Relaxed structures from a DFT study of self-trapped holes (a peroxide at charge +2) in amorphous In-Zn oxide (In:Zn = 5:1)

They can include metastable forms and reference structures, such as a clean host or a free molecule. Learned potentials proposed many of the starting structures, and made any amorphous part.

A periodic cell (In60O102Zn12, charge +2), relaxed in r2SCAN:
174
Lattice="13.2524 0 0 0 13.2524 0 0 0 13.2524" pbc="T T T"
In 10.831 6.969 0.036
O 4.21 2.282 0.099
In 3.205 8.634 0.101
In 6.817 9.65 0.086
In 7.524 6.431 0.349
O 6.51 4.611 0.443
O 4.752 9.948 0.4
Zn 4.276 11.765 0.394
In 10.09 11.472 0.607
O 11.343 2.859 0.712
O 6.036 12.738 0.765
O 8.825 13.223 0.76
O 1.68 4.176 0.875
Zn 9.795 4.319 1.067
O 1.483 9.348 1.311
O 3.053 12.965 1.332
O 6.839 8.067 1.409
O 11.707 10.215 1.504
O 8.421 10.483 1.464
In 4.796 1.042 1.736
In 10.13 1.363 1.693
In 1.634 2.242 1.752
In 12.691 4.597 1.835
In 2.38 5.95 1.782
In 12.967 12.001 1.765
In 12.91 8.344 1.926
O 10.91 7.66 2.014
O 8.43 5.705 2.118
O 11.041 12.75 2.091
O 8.851 2.964 2.198
In 7.038 4.085 2.403
O 3.474 7.701 2.365
O 0.582 0.578 2.522
O 0.426 6.399 2.464
In 7.259 12.011 2.45
Zn 10.159 9.521 2.664
O 5.992 2.361 2.922
O 10.888 4.766 2.877
O 3.226 1.853 3.042
Zn 7.321 8.615 3.095
O 0.392 3.302 3.153
In 2.24 9.403 3.341
O 0.876 11.31 3.337
In 2.433 12.837 3.353
In 9.897 6.553 3.49
O 5.566 12.978 3.461
O 8.395 0.002 3.63
O 3.032 5.051 3.636
O 10.939 1.644 3.749
O 3.481 11.012 3.718
O 5.78 4.886 3.917
O 6.81 10.409 3.946
O 9.098 8.458 4.009
O 0.111 8.874 3.992
In 4.333 3.302 4.127
In 4.347 6.9 4.134
In 9.832 3.4 4.169
O 10.729 10.649 4.234
In 13.005 1.458 4.262
In 10.294 12.81 4.299
Zn 1.238 4.469 4.452
O 6.359 7.562 4.48
In 6.835 1.096 4.611
In 12.781 10.829 4.871
In 5.161 11.365 4.855
O 8.88 5.402 4.987
O 1.769 0.616 5.141
O 2.742 8.202 5.079
O 11.285 7.143 5.249
O 8.323 2.437 5.311
O 12.266 12.934 5.271
In 6.875 5.709 5.528
In 0.175 7.478 5.498
Zn 6.985 9.104 5.531
O 5.118 1.807 5.655
O 0.327 2.916 5.701
In 10.338 9.102 5.763
O 1.093 5.705 5.918
O 3.392 3.754 6.143
O 10.731 3.884 6.08
O 4.793 6.248 6.18
O 1.188 10.52 6.222
O 6.396 12.628 6.213
O 9.642 12.865 6.328
O 5.264 9.499 6.478
O 3.732 11.708 6.487
In 2.062 2.242 6.62
In 10.125 5.831 6.67
In 3.089 9.565 6.719
O 8.481 9.693 6.683
In 1.767 12.473 6.67
O 11.671 10.494 6.785
In 2.897 5.885 6.906
In 8.102 11.766 6.979
O 6.835 4.173 7.119
In 9.12 2.752 7.193
O 7.497 6.929 7.234
In 5.118 3.115 7.259
In 12.302 3.31 7.314
In 11.462 12.852 7.347
O 0.204 8.16 7.53
In 5.452 7.729 7.639
In 4.814 13.175 7.558
O 10.446 7.635 7.719
O 2.738 0.711 7.881
O 11.083 1.717 7.86
O 3.284 7.766 7.979
In 0.058 10.244 8.121
O 0.196 12.595 8.079
O 0.804 2.722 8.387
O 9.398 4.65 8.379
O 12.49 5.08 8.427
In 8.595 8.357 8.439
O 5.305 1.633 8.723
O 2.967 4.758 8.659
O 8.539 1.75 8.846
In 12.281 7.111 8.84
O 2.175 10.127 8.766
In 7.372 5.266 8.851
O 7.684 11.762 8.961
O 5.509 6.273 9.205
O 6.617 8.841 9.16
In 1.063 4.59 9.418
O 10.888 12.511 9.372
In 1.112 0.999 9.517
O 4.658 12.2 9.491
Zn 6.992 2.087 9.781
In 2.331 8.273 9.824
In 10.347 1.41 9.934
Zn 4.423 4.857 9.914
In 6.177 10.749 9.926
O 8.531 6.63 10.017
O 9.471 9.491 10.009
O 0.946 6.755 10.09
O 12.686 10.108 10.123
O 6.415 3.922 10.262
In 9.247 11.604 10.369
In 10.052 5.203 10.543
In 2.826 11.19 10.512
O 2.696 1.961 10.59
Zn 5.915 7.522 10.565
In 4.361 0.774 10.69
O 11.368 6.92 10.711
O 4.467 9.772 10.733
O 1.257 12.55 10.663
O 12.428 1.119 10.767
O 10.773 3.318 10.877
In 12.449 12.182 10.931
O 4.185 8.351 11.026
O 9.029 0.274 11.194
Zn 8.612 8.14 11.238
In 11.263 9.157 11.276
O 0.679 4.194 11.403
O 6.214 1.412 11.489
O 3.966 4.564 11.69
O 2.01 9.518 11.66
O 7.281 11.097 11.766
O 10.786 11.231 11.924
O 3.567 12.539 11.984
In 12.426 2.778 12.144
In 0.505 6.368 12.142
O 6.917 7.856 12.099
In 2.478 3.252 12.297
In 5.635 3.444 12.277
In 7.426 13.223 12.476
O 9.361 5.516 12.727
O 9.762 8.611 12.677
Zn 1.792 13.184 12.723
O 12.703 8.236 12.805
Zn 0.552 9.951 12.834
O 1.039 1.746 13.019
O 0.239 11.877 13.005
O 2.316 6.79 13.078
O 12.234 5.425 13.221

A periodic cell (In60O102Zn12, charge +2), relaxed in HSE06:
174
Lattice="13.2524 0 0 0 13.2524 0 0 0 13.2524" pbc="T T T"
In 10.847 6.98 0.034
In 3.186 8.63 0.115
In 6.831 9.638 0.084
In 7.544 6.431 0.334
O 6.539 4.602 0.394
O 4.763 9.892 0.422
Zn 4.271 11.702 0.497
In 10.103 11.499 0.6
O 8.89 0.016 0.717
O 11.357 2.865 0.702
O 6.058 12.716 0.754
O 1.788 4.156 0.874
Zn 9.812 4.321 1.062
O 1.48 9.348 1.34
O 6.927 8.078 1.402
O 3.094 12.948 1.413
O 11.701 10.218 1.505
O 8.427 10.527 1.455
In 4.796 1.027 1.699
In 10.161 1.377 1.696
In 1.593 2.254 1.759
In 2.398 5.952 1.78
In 12.953 11.993 1.793
In 12.679 4.629 1.853
O 10.935 7.648 2.013
In 12.919 8.344 1.953
O 8.453 5.7 2.088
O 11.047 12.759 2.097
O 8.885 2.969 2.216
In 7.07 4.091 2.357
O 0.447 6.398 2.437
O 3.471 7.702 2.36
O 0.58 0.584 2.545
In 7.246 11.991 2.468
Zn 10.166 9.532 2.654
O 6.018 2.365 2.767
O 10.894 4.784 2.895
O 3.245 1.923 2.955
Zn 7.301 8.633 3.115
O 0.384 3.331 3.151
In 2.247 9.433 3.359
O 0.864 11.313 3.351
In 2.414 12.851 3.374
In 9.886 6.568 3.48
O 5.596 12.992 3.454
O 3.058 5.08 3.636
O 8.408 13.237 3.612
O 10.956 1.649 3.754
O 3.461 11.055 3.801
O 5.837 4.877 3.876
In 4.352 3.352 4.034
O 9.102 8.472 3.986
O 0.131 8.862 4.016
O 6.762 10.429 3.972
In 4.325 6.955 4.149
In 9.858 3.41 4.175
O 10.746 10.657 4.231
In 13.008 1.462 4.28
In 10.3 12.809 4.302
Zn 1.261 4.488 4.449
In 6.875 1.156 4.502
O 6.335 7.581 4.481
In 12.785 10.821 4.89
In 5.152 11.451 4.897
O 8.879 5.428 4.979
O 1.79 0.625 5.149
O 2.809 8.274 5.057
O 8.372 2.423 5.305
O 11.257 7.173 5.257
O 12.266 12.937 5.272
O 5.187 1.944 5.419
In 6.868 5.735 5.502
In 0.115 7.484 5.537
Zn 6.931 9.13 5.557
O 0.339 2.912 5.711
In 10.307 9.132 5.749
O 1.128 5.758 5.881
O 10.737 3.905 6.086
O 3.399 3.737 6.172
O 4.778 6.251 6.163
O 1.197 10.522 6.238
O 6.333 12.658 6.284
O 9.647 12.8 6.322
O 5.258 9.492 6.551
O 3.732 11.702 6.575
In 2.067 2.254 6.652
In 10.097 5.84 6.663
In 3.097 9.566 6.734
O 8.467 9.714 6.68
In 1.768 12.474 6.667
O 11.684 10.465 6.768
In 2.907 5.853 6.918
In 8.058 11.791 6.982
In 5.204 3.067 7.108
O 6.86 4.208 7.074
In 9.13 2.772 7.191
O 7.466 6.95 7.228
In 12.303 3.303 7.313
In 11.46 12.854 7.34
O 0.167 8.157 7.551
O 10.411 7.619 7.724
In 5.431 7.71 7.659
In 4.78 13.099 7.747
O 11.085 1.717 7.845
O 2.706 0.703 7.883
O 3.262 7.756 7.967
In 0.055 10.244 8.123
O 0.189 12.576 8.06
O 0.793 2.714 8.41
O 9.385 4.661 8.365
O 12.497 5.087 8.396
In 8.57 8.365 8.425
O 5.34 1.657 8.575
O 2.898 4.814 8.699
O 8.556 1.781 8.84
In 7.357 5.258 8.83
In 12.243 7.103 8.84
O 2.161 10.107 8.795
O 7.66 11.73 8.963
O 5.499 6.253 9.206
O 6.613 8.836 9.185
In 1.016 4.6 9.433
O 10.884 12.509 9.351
In 1.145 0.982 9.515
Zn 6.936 2.034 9.7
O 4.661 12.243 9.682
In 2.315 8.25 9.814
In 10.339 1.411 9.926
Zn 4.41 4.814 9.889
O 8.504 6.601 10.014
O 9.462 9.483 9.995
In 6.173 10.735 9.973
O 0.912 6.766 10.115
O 12.654 10.116 10.113
O 6.411 3.896 10.221
In 9.252 11.59 10.336
In 10.027 5.202 10.544
In 2.8 11.164 10.545
O 2.709 1.895 10.625
Zn 5.902 7.51 10.569
O 11.334 6.918 10.693
O 4.452 9.764 10.739
O 1.229 12.532 10.66
O 12.414 1.111 10.772
O 10.772 3.326 10.863
In 12.422 12.181 10.906
O 4.171 8.367 10.974
In 4.331 0.752 11.105
O 9.042 0.239 11.159
Zn 8.609 8.122 11.219
In 11.248 9.158 11.267
O 0.674 4.183 11.414
O 6.29 1.375 11.457
O 3.989 4.516 11.685
O 2 9.491 11.68
O 7.285 11.078 11.784
O 10.778 11.227 11.916
In 12.415 2.772 12.128
O 6.916 7.843 12.101
O 3.452 12.423 12.113
In 5.689 3.442 12.218
In 0.512 6.385 12.159
In 2.477 3.248 12.28
In 7.474 13.203 12.475
O 9.384 5.528 12.724
O 9.767 8.591 12.655
Zn 1.696 13.165 12.726
O 12.694 8.235 12.802
Zn 0.54 9.947 12.849
O 1.034 1.752 13.032
O 0.197 11.868 13.034
O 4.271 2.086 13.119
O 2.319 6.789 13.083
O 12.256 5.442 13.239

A periodic cell (In60O102Zn12, charge +1, net moment 1 μB), relaxed in r2SCAN:
174
Lattice="13.2524 0 0 0 13.2524 0 0 0 13.2524" pbc="T T T"
In 10.788 6.96 0.042
In 3.248 8.503 0.032
O 4.296 2.27 0.084
In 6.845 9.666 0.056
O 4.752 9.905 0.249
In 7.469 6.436 0.294
Zn 4.284 11.729 0.382
O 6.407 4.66 0.497
In 10.108 11.489 0.6
O 11.358 2.853 0.707
O 6.051 12.702 0.782
O 8.828 13.234 0.771
O 1.718 4.119 0.881
Zn 9.761 4.329 1.077
O 1.521 9.283 1.299
O 3.091 12.95 1.333
O 6.859 8.086 1.379
O 11.713 10.213 1.5
O 8.44 10.498 1.453
In 4.82 1.041 1.737
In 10.131 1.376 1.694
In 12.99 11.984 1.739
In 1.646 2.206 1.759
In 12.665 4.569 1.833
In 2.354 5.902 1.809
In 12.929 8.319 1.9
O 10.919 7.654 2.013
O 8.405 5.726 2.093
O 11.067 12.763 2.075
O 8.827 2.968 2.199
O 3.512 7.631 2.328
In 7.013 4.11 2.421
O 0.597 0.551 2.526
O 0.407 6.356 2.518
In 7.274 12.017 2.466
Zn 10.171 9.519 2.646
O 10.861 4.758 2.875
O 5.988 2.369 2.981
O 3.242 1.836 3.059
O 0.387 3.281 3.142
Zn 7.315 8.605 3.081
In 2.279 9.371 3.318
O 0.908 11.28 3.301
In 2.459 12.81 3.35
In 9.865 6.553 3.481
O 5.574 12.992 3.491
O 8.402 0.015 3.647
O 10.931 1.649 3.748
O 3.032 5.022 3.65
O 3.515 10.988 3.716
O 6.82 10.405 3.937
O 5.771 4.883 3.966
O 9.095 8.472 3.99
O 0.136 8.856 3.974
In 4.383 6.873 4.131
In 13.004 1.442 4.25
In 4.329 3.287 4.173
In 9.813 3.398 4.185
O 10.761 10.641 4.219
In 10.309 12.797 4.283
Zn 1.231 4.457 4.445
O 6.386 7.545 4.48
In 6.827 1.105 4.661
In 12.823 10.822 4.852
In 5.186 11.359 4.875
O 8.863 5.391 4.988
O 1.778 0.589 5.136
O 2.829 8.203 5.058
O 11.242 7.133 5.223
O 12.28 12.921 5.242
O 8.297 2.468 5.346
In 0.11 7.441 5.461
Zn 7.024 9.087 5.527
In 6.872 5.688 5.59
O 0.314 2.905 5.685
In 10.358 9.11 5.744
O 5.116 1.824 5.809
O 1.087 5.71 5.893
O 3.345 3.783 6.15
O 10.73 3.886 6.087
O 4.808 6.252 6.216
O 1.233 10.52 6.192
O 6.444 12.656 6.204
O 9.681 12.853 6.311
O 5.316 9.509 6.487
O 3.795 11.739 6.5
In 2.05 2.228 6.59
In 10.091 5.825 6.692
In 3.134 9.571 6.723
O 8.52 9.704 6.671
In 1.825 12.457 6.687
O 11.71 10.493 6.768
In 2.874 5.963 6.894
In 8.135 11.779 6.982
In 9.124 2.756 7.227
O 6.779 4.226 7.24
O 7.54 6.942 7.235
In 12.31 3.309 7.314
In 11.494 12.838 7.334
In 5.006 3.26 7.386
In 4.858 0.086 7.494
O 0.196 8.14 7.469
O 10.502 7.627 7.713
In 5.512 7.748 7.673
O 2.765 0.743 7.865
O 11.121 1.702 7.858
O 3.33 7.789 7.978
In 0.091 10.205 8.105
O 0.228 12.607 8.06
O 0.83 2.715 8.377
O 9.384 4.63 8.382
O 12.526 5.072 8.413
In 8.664 8.356 8.435
O 3.015 4.863 8.68
O 2.165 10.139 8.734
O 8.571 1.614 8.795
O 5.331 1.765 8.799
In 12.331 7.1 8.849
In 7.356 5.309 8.985
O 7.722 11.784 8.956
O 6.739 8.885 9.164
O 5.575 6.405 9.336
In 1.096 4.576 9.402
O 4.686 12.33 9.417
O 10.923 12.479 9.362
In 1.119 0.962 9.499
Zn 7.106 2.114 9.81
In 10.379 1.37 9.926
In 2.475 8.31 9.886
In 6.148 10.823 9.852
O 8.66 6.662 9.988
O 0.987 6.784 10.039
O 9.521 9.493 10.012
O 12.701 10.056 10.112
Zn 4.072 5.556 10.184
O 4.484 9.631 10.27
In 9.269 11.591 10.371
O 7.011 3.923 10.547
In 2.965 11.181 10.457
O 2.651 1.899 10.621
In 10.035 5.152 10.571
Zn 5.56 7.977 10.593
O 1.313 12.488 10.631
In 4.392 0.829 10.676
O 12.464 1.071 10.765
O 11.46 6.843 10.754
O 10.819 3.282 10.862
In 12.497 12.126 10.912
O 9.079 0.254 11.22
Zn 8.53 8.159 11.197
O 3.838 7.329 11.269
In 11.261 9.131 11.286
O 0.697 4.184 11.396
O 6.259 1.389 11.478
O 4.034 4.371 11.582
O 2.14 9.545 11.671
O 7.276 11.112 11.729
O 10.817 11.213 11.928
In 0.399 6.372 12.047
O 6.833 7.891 12.037
O 3.633 12.533 11.958
In 12.46 2.738 12.136
In 5.755 3.447 12.228
In 2.511 3.211 12.31
In 7.437 13.207 12.473
O 9.715 8.578 12.649
Zn 1.827 13.16 12.642
O 9.331 5.497 12.73
O 12.699 8.265 12.8
Zn 0.639 9.926 12.813
O 1.054 1.707 13.023
O 0.285 11.847 12.988
O 2.151 6.737 13.131
O 12.21 5.435 13.245

A periodic cell (In60O102Zn12, charge +1, net moment 1 μB), relaxed in HSE06:
174
Lattice="13.2524 0 0 0 13.2524 0 0 0 13.2524" pbc="T T T"
O 12.235 5.46 0.011
In 10.809 6.978 0.03
In 3.214 8.525 0.068
In 6.856 9.648 0.062
In 7.497 6.431 0.292
O 4.763 9.86 0.301
O 6.466 4.631 0.43
Zn 4.284 11.676 0.48
In 10.121 11.51 0.595
O 8.901 0.023 0.717
O 11.373 2.864 0.696
O 6.077 12.695 0.77
O 1.847 4.105 0.878
Zn 9.782 4.332 1.065
O 1.506 9.302 1.336
O 6.936 8.087 1.379
O 8.44 10.539 1.442
O 3.135 12.934 1.411
O 11.709 10.22 1.501
In 4.818 1.034 1.686
In 10.165 1.387 1.693
In 1.611 2.226 1.756
In 2.375 5.907 1.814
In 12.977 11.984 1.771
In 12.65 4.607 1.854
In 12.938 8.315 1.933
O 10.943 7.643 2.008
O 8.43 5.715 2.072
O 11.073 12.771 2.084
O 8.869 2.971 2.207
O 3.501 7.643 2.344
In 7.048 4.104 2.367
O 0.6 0.566 2.544
O 0.43 6.353 2.504
In 7.256 11.995 2.481
Zn 10.185 9.528 2.642
O 6.014 2.365 2.814
O 10.866 4.777 2.891
O 3.26 1.898 2.971
O 0.382 3.313 3.132
Zn 7.303 8.623 3.098
In 2.274 9.411 3.346
O 0.894 11.299 3.324
In 2.448 12.836 3.37
In 9.865 6.567 3.474
O 5.602 12.991 3.482
O 8.414 13.244 3.625
O 10.954 1.655 3.748
O 3.059 5.043 3.663
O 3.487 11.034 3.801
O 5.829 4.876 3.913
O 9.106 8.483 3.97
O 0.146 8.853 4
O 6.779 10.421 3.96
In 4.359 3.327 4.073
In 4.358 6.927 4.15
In 9.839 3.406 4.181
O 10.776 10.653 4.22
In 13.014 1.454 4.265
In 10.315 12.802 4.287
Zn 1.247 4.483 4.441
O 6.364 7.566 4.475
In 6.861 1.141 4.559
In 12.822 10.822 4.872
In 5.176 11.424 4.914
O 8.875 5.419 4.983
O 2.856 8.268 5.046
O 1.806 0.613 5.146
O 11.236 7.168 5.232
O 12.281 12.933 5.246
O 8.352 2.44 5.324
O 5.183 1.961 5.515
In 6.873 5.723 5.547
In 0.086 7.461 5.507
Zn 6.981 9.11 5.551
O 0.346 2.908 5.693
In 10.335 9.139 5.735
O 1.124 5.758 5.87
O 10.745 3.902 6.079
O 3.385 3.769 6.229
O 4.796 6.264 6.189
O 1.235 10.531 6.211
O 6.378 12.691 6.271
O 9.681 12.789 6.307
O 5.297 9.506 6.523
In 2.07 2.251 6.635
O 3.785 11.72 6.586
In 10.092 5.833 6.679
In 3.129 9.568 6.739
O 8.51 9.73 6.665
In 1.818 12.468 6.675
O 11.72 10.478 6.755
In 2.898 5.909 6.914
In 8.09 11.806 6.996
In 9.135 2.782 7.208
In 5.165 3.138 7.2
O 6.841 4.245 7.166
O 7.503 6.966 7.214
In 12.317 3.304 7.301
In 11.492 12.846 7.326
O 0.16 8.149 7.502
O 10.466 7.619 7.712
In 5.488 7.74 7.683
In 4.828 13.189 7.713
O 11.132 1.705 7.837
O 2.75 0.727 7.868
O 3.311 7.782 7.969
O 0.223 12.601 8.045
In 0.085 10.219 8.11
O 0.816 2.715 8.402
O 9.386 4.642 8.359
O 12.489 5.087 8.382
In 8.635 8.362 8.415
O 5.385 1.719 8.655
O 2.866 4.957 8.742
O 8.601 1.636 8.766
O 2.145 10.122 8.765
In 7.349 5.295 8.937
In 12.282 7.111 8.858
O 7.665 11.752 8.965
O 6.728 8.875 9.154
O 5.561 6.362 9.306
O 10.915 12.484 9.339
In 0.995 4.602 9.426
In 1.155 0.952 9.499
O 4.676 12.312 9.635
Zn 7.068 2.045 9.733
In 10.377 1.378 9.908
In 2.433 8.291 9.864
In 6.135 10.757 9.923
O 8.623 6.636 9.972
O 9.507 9.493 9.993
Zn 4.082 5.487 10.135
O 0.916 6.818 10.085
O 12.665 10.079 10.101
O 4.453 9.554 10.314
In 9.264 11.585 10.327
O 6.969 3.88 10.454
In 2.932 11.135 10.506
O 2.684 1.85 10.645
In 10.02 5.16 10.557
Zn 5.621 7.895 10.605
O 1.284 12.477 10.631
O 11.399 6.862 10.737
O 12.454 1.073 10.764
O 10.813 3.293 10.847
In 12.467 12.136 10.888
In 4.367 0.778 11.059
O 9.078 0.229 11.167
Zn 8.551 8.136 11.179
O 3.804 7.362 11.273
In 11.246 9.148 11.278
O 6.325 1.347 11.442
O 0.684 4.179 11.415
O 4.045 4.413 11.626
O 2.102 9.514 11.692
O 7.268 11.086 11.752
O 10.802 11.222 11.916
In 12.446 2.736 12.122
In 0.429 6.4 12.093
O 6.865 7.874 12.056
O 3.517 12.42 12.082
In 5.786 3.455 12.152
In 2.51 3.221 12.281
In 7.486 13.186 12.47
O 9.726 8.575 12.632
Zn 1.73 13.147 12.643
O 9.358 5.514 12.722
O 12.684 8.268 12.802
Zn 0.608 9.932 12.837
O 1.048 1.723 13.026
O 0.237 11.849 13.018
O 4.334 2.092 13.102
O 2.167 6.752 13.157
